Relaxed structures: amorphous SiO2/HfO2 with an oxide layer of 50% Eu and 50% Gd

Each slab has the added oxide between SiO2 below and HfO2 above. Learned potentials melted, quenched and relaxed it. DFT then relaxed only its middle, for up to 12 steps.

A slab (Eu4Gd4Hf24O108Si24), relaxed in r2SCAN:
164
Lattice="10.5 0 0 0 10.5 0 0 0 29" pbc="T T F"
O 1.267 0.123 5.086
O 0.49 7.967 5.19
O 6.557 0.323 5.28
O 2.345 2.781 5.258
O 9.202 10.196 5.327
O 3.813 0.568 5.398
O 9.549 5.747 5.578
Si 2.338 1.19 5.715
O 1.743 5.409 5.743
O 5.148 8.707 5.687
Si 0.176 9.542 5.658
O 7.135 4.186 5.904
Si 5.132 10.328 5.943
O 4.388 4.452 5.971
Si 0.481 6.482 5.976
O 7.004 6.656 5.999
Si 2.765 4.144 6.113
Si 7.849 10.387 6.211
Si 8.097 5.47 6.279
Si 6.256 7.944 6.618
Si 5.749 4.013 6.794
O 7.51 8.94 6.882
O 1.971 1.234 7.299
O 5.652 2.505 7.348
O 0.181 9.492 7.272
O 7.8 0.941 7.473
O 0.517 6.892 7.55
O 5.297 0.058 7.569
O 2.685 3.723 7.683
O 8.501 5.274 7.855
O 5.387 7.601 7.949
Si 6.307 1.23 8.12
O 5.978 4.854 8.185
Si 0.326 8.301 8.34
Si 2.272 2.344 8.428
Si 7.313 5.249 9.018
O 1.804 8.517 9.113
O 3.535 1.938 9.305
O 0.928 2.53 9.316
Si 5.332 7.344 9.533
O 9.765 8.078 9.534
O 6.041 1.344 9.707
O 3.815 6.701 9.699
O 6.714 6.516 9.843
Si 2.547 7.587 10.244
O 7.858 4.35 10.261
Si 4.546 1.369 10.423
O 5.447 8.511 10.62
O 1.277 6.695 10.791
Si 0.614 2.469 10.904
O 3.784 0.06 10.979
Si 10.349 7.484 10.954
O 0.268 0.945 11.299
O 10.013 3.58 11.344
Si 8.903 4.722 11.498
O 9.348 6.316 11.465
O 4.588 2.563 11.561
O 1.937 3.005 11.636
O 3.141 8.25 11.613
Si 4.623 9.37 11.796
O 8.532 10.289 11.896
O 0.035 8.726 11.97
O 5.879 10.474 12.075
Si 10.103 10.313 12.282
Si 3.268 3.107 12.48
Eu 6.091 3.859 12.841
O 3.78 4.616 12.757
Si 7.262 0.071 12.877
O 8.092 4.751 12.88
O 7.359 1.651 13.322
O 4.612 8.829 13.388
Eu 3.68 6.82 13.487
O 10.461 0.146 13.799
O 3.221 2.148 13.755
O 5.839 6.09 13.838
O 7.334 9.375 14.032
Gd 7.939 6.97 14.074
O 5.778 3.39 14.915
O 9.948 3.167 15.107
O 9.608 5.961 15.122
Hf 4.145 2.128 15.544
Eu 7.6 2.114 15.455
Gd 5.487 9.173 15.514
Gd 0.501 1.262 15.551
O 5.702 0.824 15.663
O 3.765 7.367 15.7
O 3.507 4.028 15.864
Si 9.557 4.546 15.889
O 2.675 0.758 16.031
Gd 5.428 5.373 15.996
O 6.994 7.381 16.069
O 7.921 4.311 16.274
O 9.039 0.804 16.645
O 10.147 4.397 17.428
Hf 2.991 7.57 17.641
O 4.098 9.383 17.623
O 4.167 2.134 17.706
O 1.303 2.029 17.838
O 4.092 5.851 17.77
O 6.609 9.371 17.85
Eu 2.636 4.077 17.862
O 1.545 6.169 17.938
O 1.558 9.255 17.933
O 6.541 5.668 18.019
Hf 7.622 7.535 18.031
Hf 2.792 0.494 18.078
O 7.099 2.296 18.054
Hf 8.02 0.325 18.285
Hf 8.021 4.236 18.391
O 9.075 8.918 18.422
O 8.894 6.192 18.793
Hf 5.386 2.282 19.404
Hf 0.223 5.679 19.376
Hf 5.229 9.318 19.438
O 9.512 0.678 19.514
Hf 0.221 2.297 19.529
Hf 5.155 5.753 19.509
O 4.026 7.614 19.485
Hf 0.257 9.348 19.454
O 4.173 0.548 19.636
O 4.207 3.966 19.556
O 9.381 3.754 19.733
O 6.597 7.586 19.832
O 1.501 0.508 19.922
O 6.677 0.484 19.925
O 1.408 4.024 19.903
O 6.661 4.051 19.957
O 0.932 7.528 19.998
O 0.224 2.274 21.579
O 5.47 2.28 21.585
O 0.215 5.778 21.583
O 5.467 5.774 21.57
O 0.217 9.268 21.585
O 5.47 9.269 21.578
O 2.748 2.272 21.778
O 7.996 2.276 21.773
O 2.741 5.774 21.771
O 7.994 5.776 21.782
O 2.745 9.272 21.773
O 7.995 9.277 21.786
Hf 1.632 0.522 22.064
Hf 6.883 0.526 22.069
Hf 1.631 4.023 22.062
Hf 6.88 4.026 22.063
Hf 1.627 7.523 22.067
Hf 6.882 7.525 22.063
Hf 4.216 2.273 23.167
Hf 9.467 2.276 23.162
Hf 4.218 5.773 23.155
Hf 9.465 5.775 23.17
Hf 4.216 9.271 23.16
Hf 9.468 9.274 23.172
O 0.261 0.525 23.535
O 5.509 0.523 23.536
O 0.26 4.027 23.535
O 5.51 4.03 23.535
O 0.259 7.526 23.545
O 5.509 7.52 23.531
O 3.07 0.521 23.591
O 8.321 0.532 23.596
O 3.069 4.025 23.588
O 8.319 4.024 23.592
O 3.069 7.523 23.587
O 8.318 7.526 23.597

A slab (Eu4Gd4Hf24O108Si24), relaxed in r2SCAN:
164
Lattice="10.5 0 0 0 10.5 0 0 0 30" pbc="T T F"
O 7.506 3.908 5.444
O 5.923 6.235 5.634
O 10.264 2.8 5.721
Si 8.931 3.667 6.23
Si 6.281 4.722 6.205
O 4.933 3.802 6.277
O 3.517 6.931 6.263
O 5.306 8.948 6.276
O 1.143 0.468 6.351
O 2.437 2.69 6.358
O 9.44 5.187 6.54
Si 5.055 7.336 6.499
O 4.754 1.205 6.569
Si 0.943 2.064 6.637
O 1.452 8.335 6.758
Si 3.985 2.627 6.906
O 1.377 5.684 7.083
Si 4.836 10.209 7.234
Si 2.263 7.018 7.266
Si 1.723 9.815 7.336
O 8.547 2.899 7.613
O 6.855 5.044 7.694
O 3.308 9.922 7.662
Si 10.419 5.594 7.761
O 5.298 7.05 8.086
O 0.447 2.175 8.206
O 3.798 2.827 8.511
O 10.167 6.987 8.538
O 5.816 10.239 8.54
Si 6.586 6.3 8.679
O 7.691 7.498 8.744
Si 9.658 3 8.791
O 2.628 7.058 8.846
O 1.031 9.946 8.758
O 10.247 4.505 8.944
Si 9.059 7.566 9.596
O 9.384 9.101 9.921
Si 5.831 0.224 10.129
Si 3.862 2.697 10.105
O 6.412 5.688 10.141
O 9.237 2.503 10.248
Si 0.44 9.526 10.178
O 4.715 1.35 10.434
Si 2.341 7.107 10.412
O 7.242 0.881 10.64
O 1.193 8.193 10.713
O 2.462 2.597 10.811
O 4.6 3.919 10.876
O 8.952 6.769 11.011
O 3.738 7.591 11.043
O 1.911 5.684 11.069
O 0.536 0.209 11.187
O 5.482 9.523 11.177
Si 7.999 2.161 11.316
Si 5.964 4.692 11.321
O 7.015 3.432 11.431
Gd 0.731 2.138 11.839
Si 4.286 8.744 11.999
O 3.075 9.735 12.453
Si 9.274 6.614 12.6
O 8.855 2.025 12.673
O 5.71 5.485 12.666
Si 1.544 5.556 12.672
O 0.357 6.639 12.883
O 0.906 4.105 13.083
O 8.575 5.352 13.256
O 4.962 8.082 13.299
O 8.854 8.015 13.446
O 2.805 5.997 13.537
O 0.464 9.676 13.523
O 2.095 1.349 13.609
Si 2.017 10.194 13.612
Eu 4.243 2.36 13.655
O 5.875 0.733 13.994
Eu 9.481 3.621 14.231
Gd 6.776 8.935 14.16
Hf 4.632 6.05 14.304
Si 9.968 8.809 14.46
O 4.603 4.15 14.717
O 2.467 9.729 15.076
O 8.876 9.764 15.236
O 6.242 7.054 15.412
O 0.264 7.82 15.45
Si 5.755 0.783 15.651
O 4.34 1.553 15.868
O 10.399 1.944 15.923
O 3.685 7.128 15.993
O 5.788 9.679 16.022
O 7.153 1.396 16.236
O 9.198 4.453 16.163
Hf 1.982 8.211 16.484
Gd 2.132 1.187 16.557
Hf 8.986 0.774 16.702
Eu 7.728 6.028 16.89
Hf 5.116 8.068 17.12
O 0.766 9.906 17.236
O 3.514 9.439 17.324
O 1.689 3.22 17.72
Hf 10.309 3.809 17.74
O 7.038 7.998 17.849
O 6.003 5.468 18.111
O 9.074 2.32 18.182
O 1.839 7.146 18.184
O 9.454 5.615 18.386
O 8.958 10.341 18.458
O 2.337 0.847 18.751
O 5.722 0.154 18.966
O 4.461 8.049 19.187
Hf 0.392 9.849 19.202
Hf 3.762 9.983 19.262
Gd 7.44 9.198 19.568
O 4.63 3.284 19.756
O 9.645 8.313 19.752
O 0.035 3.6 19.882
Hf 5.865 4.942 19.936
Eu 2.303 2.696 19.958
Hf 2.607 7.087 20.013
O 7.265 3.294 20.131
Hf 9.524 6.414 20.149
O 2.084 9.036 20.068
Hf 5.849 1.761 20.235
Hf 9.119 2.256 20.22
O 0.25 0.88 20.51
O 4.103 5.813 20.645
O 7.651 0.758 20.738
O 7.583 6.023 20.652
O 0.895 6.098 20.694
O 4.074 0.851 20.781
O 2.375 2.068 22.346
O 5.876 2.072 22.346
O 9.376 2.067 22.347
O 2.374 7.316 22.33
O 5.871 7.32 22.329
O 9.378 7.316 22.333
O 2.375 4.786 22.53
O 5.877 4.791 22.533
O 9.379 4.787 22.528
O 2.374 10.041 22.537
O 5.876 10.045 22.54
O 9.374 10.041 22.537
Hf 0.625 0.655 22.829
Hf 4.125 0.655 22.828
Hf 7.626 0.656 22.83
Hf 0.627 5.903 22.812
Hf 4.125 5.902 22.811
Hf 7.628 5.903 22.809
Hf 2.376 3.318 23.928
Hf 5.877 3.32 23.928
Hf 9.377 3.321 23.927
Hf 2.374 8.562 23.919
Hf 5.874 8.563 23.919
Hf 9.375 8.564 23.92
O 0.628 2.021 24.305
O 4.126 2.021 24.303
O 7.626 2.023 24.305
O 0.625 4.465 24.346
O 4.124 4.464 24.344
O 7.629 4.465 24.343
O 0.628 7.267 24.288
O 4.123 7.266 24.287
O 7.623 7.268 24.283
O 4.123 9.707 24.348
O 0.623 9.709 24.35
O 7.626 9.709 24.352

A slab (Eu4Gd4Hf24O108Si24), relaxed in r2SCAN:
164
Lattice="10.5 0 0 0 10.5 0 0 0 29" pbc="T T F"
O 0.204 5.249 5.101
O 2.096 7.242 5.235
O 9.776 2.42 5.356
O 7.37 8.236 5.44
O 7.091 1.838 5.502
O 10 7.893 5.457
O 4.869 7.239 5.571
O 8.949 10.359 5.565
Si 0.604 6.722 5.722
Si 10.411 3.842 5.938
Si 8.625 1.405 5.988
Si 8.78 8.806 6.038
O 4.255 3.054 6.106
Si 3.409 7.758 6.079
O 3.461 9.398 6.104
Si 6.324 7.329 6.292
Si 5.748 2.313 6.389
O 1.421 3.504 6.521
O 7.015 5.874 6.481
O 5.224 0.851 6.91
O 9.135 4.276 6.851
Si 2.862 2.906 7.028
Si 3.783 0.12 7.135
O 2.651 1.291 7.097
O 6.499 3.457 7.261
Si 7.624 4.631 7.305
O 0.657 6.54 7.339
O 8.755 1.414 7.631
O 3.221 7.095 7.558
O 8.639 8.682 7.687
O 6.136 8.044 7.756
Si 1.826 6.92 8.381
O 3.176 3.6 8.486
Si 7.291 8.768 8.646
O 3.758 9.966 8.596
O 7.843 4.937 8.869
O 7.026 10.352 8.894
Si 8.048 1.12 9.079
O 1.617 8.409 9.087
O 1.323 0.41 9.434
Si 2.428 9.72 9.511
O 2.072 5.925 9.585
O 7.349 2.461 9.725
Si 3.953 3.153 9.85
O 5.273 4.123 9.907
Si 6.966 4.045 9.963
O 9.237 0.718 10.109
O 4.334 1.612 10.071
O 7.351 8.178 10.164
Si 0.276 0.815 10.591
O 4.89 7.598 10.877
O 0.549 2.393 10.982
O 3.093 9.904 11.018
O 5.768 10.083 11.014
O 2.998 3.564 11.134
Gd 3.583 5.993 11.126
Si 4.43 0.416 11.191
Si 6.132 8.511 11.233
O 7.258 4.784 11.355
O 0.465 0.029 11.983
Si 1.617 3.129 11.972
O 0.902 4.511 12.367
O 4.267 0.872 12.707
Si 6.543 4.651 12.846
O 2.319 6.639 12.821
O 6.48 8.431 12.831
O 6.362 3.077 13.022
O 5.109 5.453 12.989
O 1.856 2.217 13.277
Eu 9.72 1.305 13.46
Si 1.144 5.695 13.451
Eu 2.358 10.257 13.493
O 7.906 0.087 13.57
O 10.208 6.388 13.695
O 7.65 5.436 13.797
Si 7.307 9.168 14.032
Si 8.762 6.411 14.424
Eu 5.562 1.645 14.482
O 8.319 7.972 14.493
Gd 3.811 6.353 14.65
O 3.032 8.49 14.729
O 1.878 5.144 14.802
O 0.475 0.104 14.859
O 10.171 2.897 14.886
O 3.611 0.536 15.333
O 6.448 9.65 15.377
Gd 1.846 2.967 15.608
O 4.127 3.329 15.621
O 6.865 3.103 15.653
O 8.983 5.912 15.982
O 4.79 7.494 16.27
Hf 3.808 9.381 16.359
Gd 8.843 3.372 16.477
Hf 10.447 0.065 16.757
O 8.706 1.016 16.769
O 9.201 9.005 16.981
Hf 5.473 3.507 17.052
O 1.435 1.399 17.284
Hf 7.267 9.92 17.285
O 5.974 1.349 17.355
O 0.661 4.079 17.462
Hf 9.201 7.054 17.6
O 2.231 9.294 17.616
O 4.756 5.327 17.706
O 7.218 4.379 17.819
O 5.335 9.372 17.888
O 0.558 7.264 18.037
O 7.378 7.825 18.041
Hf 5.464 7.224 18.097
O 10.224 0.353 18.932
O 4.675 3.031 18.952
Hf 1.805 0.893 19.172
Hf 5.451 1.191 19.246
O 9.238 5.659 19.197
O 3.832 7.286 19.241
Hf 1.97 7.957 19.177
O 3.674 0.523 19.326
Hf 0.415 4.401 19.304
O 7.356 0.054 19.352
O 9.293 3.046 19.395
Hf 7.671 4.475 19.64
Eu 3.994 4.986 19.827
Hf 8.88 1.197 20.002
O 1.687 5.893 20.047
O 6.322 5.912 20.048
O 1.487 2.725 20.06
O 6.955 2.533 20.192
O 1.524 9.603 20.188
O 5.222 0.893 21.743
O 10.474 0.894 21.742
O 5.222 4.393 21.744
O 10.473 4.392 21.739
O 5.223 7.892 21.741
O 10.472 7.898 21.741
O 2.501 0.897 21.936
O 7.751 0.89 21.941
O 2.501 4.396 21.938
O 7.749 4.389 21.938
O 2.5 7.898 21.933
O 7.75 7.894 21.939
Hf 1.387 2.646 22.224
Hf 6.635 2.64 22.228
Hf 1.387 6.148 22.221
Hf 6.636 6.142 22.226
Hf 1.384 9.647 22.222
Hf 6.636 9.643 22.227
Hf 3.97 0.894 23.328
Hf 9.224 0.892 23.329
Hf 3.972 4.395 23.329
Hf 9.223 4.391 23.325
Hf 3.97 7.896 23.325
Hf 9.223 7.895 23.327
O 0.018 2.646 23.697
O 5.267 2.643 23.701
O 0.019 6.147 23.695
O 2.826 6.147 23.748
O 5.269 6.147 23.701
O 8.078 6.141 23.75
O 0.014 9.647 23.697
O 5.261 9.643 23.695
O 2.825 2.647 23.753
O 8.076 2.643 23.755
O 2.82 9.647 23.752
O 8.072 9.643 23.76

A slab (Eu4Gd4Hf24O108Si24), relaxed in r2SCAN:
164
Lattice="10.5 0 0 0 10.5 0 0 0 29" pbc="T T F"
O 7.592 0.254 5.174
O 5.003 0.852 5.164
O 8.409 8.034 5.179
O 10.147 10.115 5.4
O 2.281 0.068 5.45
O 4.732 4.597 5.614
O 7.334 5.437 5.551
O 6.743 2.852 5.72
Si 8.635 9.6 5.702
Si 6.46 1.243 5.834
O 3.147 2.494 5.917
O 2.041 4.934 5.888
Si 3.574 0.929 5.963
O 9.927 5.965 5.984
Si 8.407 6.592 6.01
Si 6.264 4.363 6.169
Si 3.355 4.049 6.302
Si 0.918 10.482 6.348
Si 0.693 5.272 6.755
O 0.814 1.424 7.071
O 8.428 9.501 7.311
O 3.861 0.274 7.438
O 6.341 0.931 7.427
O 0.218 3.897 7.42
O 7.872 6.981 7.502
O 5.873 8.886 7.618
O 0.94 9.397 7.553
O 6.105 4.55 7.801
O 3.555 4.084 7.928
O 1.153 6.205 7.983
Si 7.405 8.448 8.006
Si 5.293 10.36 8.079
Si 0.314 2.493 8.161
O 9.287 2.164 8.554
Si 4.897 4.13 8.842
Si 0.536 9.546 9.139
O 1.366 2.508 9.38
O 5.346 2.674 9.352
O 9.587 10.213 9.435
Si 1.308 6.636 9.523
O 7.604 8.38 9.613
O 5.306 0.096 9.672
O 2.848 6.993 9.829
O 0.53 8.066 9.794
Si 9.034 1.192 9.86
O 4.549 4.982 10.148
O 5.337 7.447 10.142
O 1.502 10.468 10.15
O 7.522 1.331 10.322
Si 5.904 1.494 10.274
O 0.826 5.552 10.622
Si 4.158 6.48 10.609
Si 6.886 7.327 10.644
Si 1.214 1.535 10.653
O 7.47 5.846 10.75
O 10.119 1.556 11.061
O 5.362 1.784 11.737
O 2.165 2.057 11.822
Si 0.39 5.629 12.209
O 3.986 6.524 12.217
O 6.866 7.802 12.206
O 9.971 6.972 12.392
Eu 0.172 9.131 12.587
O 9.984 4.416 12.728
O 8.726 9.808 12.829
Gd 8.076 5.632 12.856
O 1.677 5.816 13.182
Si 5.504 1.6 13.33
Si 2.348 1.656 13.398
O 1.956 0.076 13.479
O 5.859 0.028 13.579
Si 3.169 6.269 13.603
Hf 7.242 9.002 13.739
O 3.933 1.638 13.899
O 6.356 2.827 13.923
O 1.7 2.725 14.395
O 3.059 7.688 14.467
O 3.856 5.222 14.609
O 7.932 7.189 14.558
O 0.089 8.841 14.766
Eu 3.735 9.855 14.873
O 8.352 4.478 14.964
O 9.98 0.946 15.206
Gd 10.074 3.049 15.155
O 5.657 8.735 15.506
O 8.133 9.669 15.535
Si 9.744 9.948 15.628
Hf 6.535 3.32 15.922
O 5.998 1.299 16.045
Hf 8.234 6.086 16.147
O 6.366 5.377 16.179
Eu 4.694 6.727 16.229
Gd 2.712 3.801 16.296
Gd 1.271 7.752 16.407
O 2.754 9.467 16.83
Hf 6.544 10.137 16.75
O 10.114 6.293 16.887
O 0.627 3.432 16.955
O 2.672 6.014 17.046
O 4.891 3.479 17.069
O 10.158 9.507 17.14
O 8.034 3.037 17.197
O 7.912 6.586 18.147
O 5.053 9.871 18.057
O 2.834 2.655 18.212
O 4.838 6.61 18.402
O 7.732 10.107 18.388
O 1.204 7.685 18.625
Hf 2.913 9.972 18.845
Hf 10.059 6.414 18.933
O 1.118 0.338 19.022
Hf 4.635 2.99 19.026
Hf 9.763 10.032 19.026
Hf 2.814 6.397 19.129
Eu 0.902 2.925 19.175
Hf 7.859 3.051 19.195
O 6.342 1.743 19.268
O 1.132 5.2 19.296
O 6.339 4.346 19.387
Hf 6.461 6.427 19.487
O 9.242 1.451 19.709
O 9.145 4.616 19.727
Hf 6.105 10.178 19.721
O 4.028 0.962 19.79
O 3.765 4.671 19.819
O 9.403 8.219 19.803
O 3.459 8.309 19.786
O 6.274 8.28 20.061
O 2.454 2.979 21.38
O 7.703 2.982 21.391
O 2.452 6.483 21.384
O 7.699 6.485 21.397
O 2.45 9.974 21.38
O 7.697 9.978 21.393
O 4.983 2.978 21.581
O 10.23 2.98 21.585
O 4.982 6.478 21.578
O 10.228 6.48 21.585
O 4.979 9.976 21.586
O 10.226 9.975 21.589
Hf 3.87 1.226 21.863
Hf 9.118 1.228 21.875
Hf 3.868 4.727 21.863
Hf 9.116 4.728 21.878
Hf 3.865 8.226 21.866
Hf 9.112 8.228 21.879
Hf 1.208 2.976 22.968
Hf 6.453 2.977 22.975
Hf 1.202 6.476 22.971
Hf 6.447 6.477 22.978
Hf 1.206 9.974 22.97
Hf 6.451 9.976 22.978
O 2.501 1.224 23.334
O 7.748 1.229 23.346
O 2.501 4.723 23.337
O 2.501 8.229 23.344
O 0.061 1.228 23.397
O 5.306 1.228 23.397
O 0.06 4.73 23.399
O 5.304 4.73 23.394
O 7.747 4.725 23.352
O 0.059 8.225 23.401
O 5.304 8.224 23.397
O 7.747 8.232 23.358

A slab (Eu4Gd4Hf24O108Si24), relaxed in r2SCAN:
164
Lattice="10.5 0 0 0 10.5 0 0 0 29" pbc="T T F"
O 1.678 7.81 5.009
O 2.26 10.498 5.242
O 1.025 2.388 5.452
O 1.518 5.007 5.507
O 9.948 6.637 5.474
O 4.038 8.484 5.661
O 7.526 5.428 5.78
Si 1.042 6.544 5.791
Si 2.509 8.99 5.767
Si 2.102 1.363 6.117
O 3.497 2.172 6.107
O 5.216 6.1 6.142
O 5.747 3.474 6.182
Si 0.705 3.779 6.227
O 9.637 4.157 6.2
O 5.687 0.768 6.267
Si 9.001 5.64 6.329
Si 6.244 4.941 6.628
Si 4.978 2.168 6.722
Si 4.938 7.596 6.67
O 6.199 8.6 6.942
O 2.074 9.091 7.32
O 1.365 6.654 7.39
Si 6.011 10.142 7.408
O 1.629 1.094 7.666
O 0.963 3.523 7.829
O 8.922 6.267 7.821
O 4.189 7.248 8.038
O 7.383 0.137 8.076
O 9.574 1.588 8.125
O 6.573 4.87 8.235
Si 1.471 7.997 8.315
O 4.911 2.234 8.365
O 4.709 10.22 8.434
Si 0.591 2.062 8.469
O 10.448 8.305 8.742
Si 8.236 1.189 8.944
Si 6.039 3.389 8.987
O 7.41 2.58 9.16
Si 9.385 7.094 9.157
Si 3.931 7.42 9.626
O 2.364 7.785 9.662
O 8.054 7.587 9.846
O 0.825 2.205 10.036
Si 4.637 10.197 10.07
O 10.286 6.185 10.24
O 8.518 0.607 10.423
O 5.322 3.795 10.359
O 4.824 8.573 10.38
O 2.593 4.237 10.527
O 4.394 6.151 10.524
O 5.917 0.465 10.677
O 3.281 0.226 10.789
Si 4.092 4.614 11.02
Si 1.444 3.231 11.116
Si 7.312 0.264 11.468
Gd 6.917 7.136 11.609
Si 10.028 5.58 11.73
O 0.19 4.031 11.797
O 8.457 5.442 12.019
O 7.459 9.26 12.046
O 2.177 2.298 12.173
Si 2.962 0.88 12.288
O 4.255 4.41 12.597
O 7.52 1.216 12.789
O 4.35 1.109 13.004
O 0.276 6.307 13.018
O 1.979 0.026 13.261
O 5.988 6.217 13.328
Si 5.414 4.794 13.709
Eu 8.841 3.156 13.791
O 6.582 3.607 13.914
Eu 8.518 9.891 13.964
O 10.146 1.041 14.076
O 9.264 7.863 14.429
Gd 5.765 1.342 14.462
Si 10.071 6.432 14.531
Si 1.185 0.71 14.57
O 6.316 9.725 14.749
O 9.303 5.042 14.812
O 1.855 2.016 15.225
O 4.718 4.648 15.164
O 1.261 9.931 15.635
O 8.075 2.393 15.88
O 0.548 6.772 15.862
O 8.371 10.264 16.161
Gd 3.061 3.557 16.299
O 5.015 7.485 16.33
Gd 3.088 8.606 16.289
O 5.063 2.205 16.407
Eu 6.517 3.971 16.402
Eu 9.991 8.77 16.524
Hf 6.34 8.997 16.599
O 2.881 5.857 16.654
O 7.947 7.749 17.021
O 4.484 10.076 17.01
Hf 8.356 1.291 17.553
Hf 1.281 6.155 17.83
O 6.75 0.023 18.034
O 1.606 4.104 18.049
O 4.431 4.316 18.035
Hf 4.519 6.437 18.009
O 10.064 0.046 18.065
O 9.801 5.382 18.113
O 6.645 5.47 18.125
O 2.942 1.846 18.239
Hf 4.932 1.265 18.317
O 2.812 7.602 18.274
O 6.845 2.602 18.392
O 9.767 2.504 18.527
O 10.462 7.829 18.512
Hf 8.29 6.598 18.604
O 5.81 7.955 18.729
Hf 1.048 1.431 18.763
Hf 3.028 3.793 19.7
Hf 6.204 4.102 19.695
Hf 10.23 4.137 19.672
Hf 9.919 9.343 19.779
Hf 6.583 9.392 19.792
O 5.003 0.101 20.024
O 4.736 2.711 19.963
O 8.268 8.05 19.959
O 1.081 0.027 20.126
O 8.319 0.103 20.134
O 8.245 5.019 20.135
O 1.314 5.424 20.08
O 1.272 2.755 20.204
O 4.657 5.421 20.151
O 3.009 4.143 21.811
O 6.511 4.143 21.813
O 10.011 4.145 21.814
O 3.011 9.393 21.8
O 6.508 9.396 21.801
O 10.011 9.398 21.799
O 3.01 1.419 21.995
O 6.51 1.42 21.998
O 10.01 1.424 21.996
O 3.011 6.667 22.006
O 6.511 6.668 22.004
O 10.011 6.67 21.994
Hf 1.26 0.305 22.282
Hf 4.759 0.303 22.281
Hf 8.26 0.306 22.281
Hf 1.26 5.553 22.295
Hf 4.761 5.553 22.296
Hf 8.261 5.552 22.297
Hf 3.01 2.885 23.391
Hf 6.51 2.885 23.393
Hf 10.011 2.886 23.394
Hf 3.011 8.142 23.387
Hf 6.512 8.142 23.387
Hf 10.011 8.14 23.381
O 1.26 1.736 23.813
O 4.759 1.737 23.811
O 8.26 1.736 23.815
O 1.262 4.179 23.767
O 4.759 4.178 23.765
O 8.259 4.178 23.769
O 1.256 6.991 23.817
O 4.761 6.992 23.82
O 8.264 6.992 23.817
O 1.259 9.431 23.753
O 4.758 9.432 23.754
O 8.257 9.431 23.75

A slab (Eu4Gd4Hf24O108Si24), relaxed in r2SCAN:
164
Lattice="10.5 0 0 0 10.5 0 0 0 30" pbc="T T F"
O 5.72 2.302 5.518
O 0.426 2.668 5.453
O 3.056 2.138 5.575
O 8.345 2.953 5.606
O 6.562 4.777 6.084
Si 6.883 3.196 6.213
Si 9.728 3.36 6.314
Si 4.426 1.811 6.366
Si 1.737 2.535 6.409
O 10.031 4.957 6.439
O 4.343 6.039 6.408
O 3.531 8.483 6.487
O 1.696 6.511 6.587
O 4.562 0.267 6.743
Si 3.181 6.99 6.988
Si 5.746 5.693 7.133
O 1.871 3.975 7.178
Si 0.891 5.282 7.279
O 1.403 1.349 7.485
O 6.633 6.939 7.621
Si 4.098 9.515 7.609
O 4.299 2.592 7.789
O 6.863 2.815 7.808
O 9.836 2.84 7.868
O 9.449 0.381 8.343
Si 0.095 1.511 8.441
O 5.412 4.876 8.494
O 5.341 8.984 8.498
Si 5.512 3.273 8.608
O 3.284 7.019 8.623
O 7.892 8.933 8.67
O 0.522 5.616 8.817
Si 6.588 8.017 8.825
O 2.936 9.624 8.761
Si 8.622 10.069 9.483
Si 2.858 8.244 9.627
O 0.7 1.572 9.956
O 1.41 7.792 10.15
O 7.563 0.592 10.169
O 5.473 3.005 10.206
O 6.335 7.273 10.193
Si 0.699 6.315 10.287
O 9.303 9.202 10.661
O 9.757 6.678 10.921
O 3.851 8.597 10.856
O 6.823 4.972 11.42
O 1.452 5.445 11.423
O 2.623 0.347 11.512
Si 1.227 1.229 11.457
Si 6.936 0.743 11.645
Si 6.554 6.559 11.605
O 5.364 0.26 11.651
Si 6.011 3.57 11.664
Si 9.194 7.953 11.728
Si 3.945 9.942 11.775
O 6.966 2.289 12.132
O 10.492 0.52 12.196
O 1.48 2.553 12.322
O 7.764 7.397 12.27
O 5.278 6.781 12.562
O 7.872 10.453 12.718
O 5.042 3.741 12.915
O 9.811 8.673 13.05
Si 1.656 5.735 13.053
O 2.715 6.981 13.073
O 4.067 9.248 13.244
Si 9.465 10.273 13.179
Si 4.137 7.614 13.409
O 2.385 4.447 13.76
Si 1.851 2.888 13.87
O 0.37 6.115 13.901
O 3.033 1.977 14.514
Gd 5.469 2.11 14.496
O 9.606 0.28 14.685
O 7.266 3.778 14.755
O 4.643 7.321 14.893
O 0.673 2.858 15.024
Eu 5.654 5.187 14.998
O 7.141 1.214 15.55
Gd 8.839 2.751 15.731
O 4.69 3.485 15.957
Eu 0.315 6.617 16.078
Gd 7.75 9.771 16.244
O 9.547 8.467 16.337
Eu 0.594 10.08 16.342
O 1.94 8.341 16.369
Gd 2.66 3.139 16.621
O 9.334 4.971 16.945
Eu 4.001 7.835 16.938
O 2.13 5.349 17
O 5.597 6.018 17.059
O 5.602 9.601 17.115
O 9.196 0.701 17.369
O 2.035 1.04 17.523
O 0.376 6.689 18.686
O 3.645 3.901 18.762
O 7.42 4.005 18.827
Hf 9.195 5.357 18.846
O 7.559 9.209 18.844
O 0.493 4.045 18.901
Hf 5.787 5.434 18.879
O 3.886 6.516 18.909
O 7.502 6.521 18.851
O 3.792 9.146 18.931
Hf 2.09 5.448 18.988
O 0.45 9.68 18.997
Hf 5.67 10.247 18.992
Hf 2.362 0.117 19.235
Hf 9.018 0.085 19.235
O 4.27 1.151 19.479
O 7.075 1.152 19.486
O 9.396 1.714 20.294
O 1.963 1.678 20.405
Hf 3.778 2.857 20.411
Hf 7.535 2.861 20.407
Hf 7.497 7.835 20.419
Hf 0.402 8.014 20.364
Hf 0.43 2.968 20.522
Hf 3.892 7.831 20.499
O 5.705 6.732 20.561
O 9.253 6.847 20.591
O 2.077 6.862 20.582
O 5.641 3.761 20.791
O 5.671 9.281 20.822
O 2.187 4.173 20.928
O 9.152 4.15 20.872
O 9.153 9.347 20.922
O 2.2 9.354 20.945
O 0.417 8.171 22.549
O 0.417 2.92 22.56
O 3.919 2.92 22.557
O 7.427 2.917 22.56
O 3.918 8.172 22.55
O 7.422 8.167 22.552
O 0.417 0.198 22.744
O 3.921 0.198 22.746
O 7.42 0.195 22.741
O 0.415 5.445 22.752
O 3.917 5.444 22.753
O 7.42 5.444 22.752
Hf 2.165 4.33 23.043
Hf 5.668 4.332 23.044
Hf 9.167 4.327 23.047
Hf 2.167 9.583 23.03
Hf 5.669 9.581 23.034
Hf 9.168 9.577 23.03
Hf 0.417 1.663 24.139
Hf 3.92 1.667 24.139
Hf 7.421 1.66 24.139
Hf 0.416 6.919 24.136
Hf 3.915 6.92 24.136
Hf 7.418 6.917 24.139
O 2.17 2.957 24.514
O 5.667 2.958 24.514
O 9.169 2.954 24.522
O 2.164 8.211 24.502
O 5.664 8.212 24.508
O 9.168 8.21 24.508
O 2.168 0.516 24.558
O 5.672 0.516 24.562
O 9.166 0.511 24.56
O 2.165 5.77 24.567
O 5.667 5.772 24.566
O 9.165 5.768 24.569
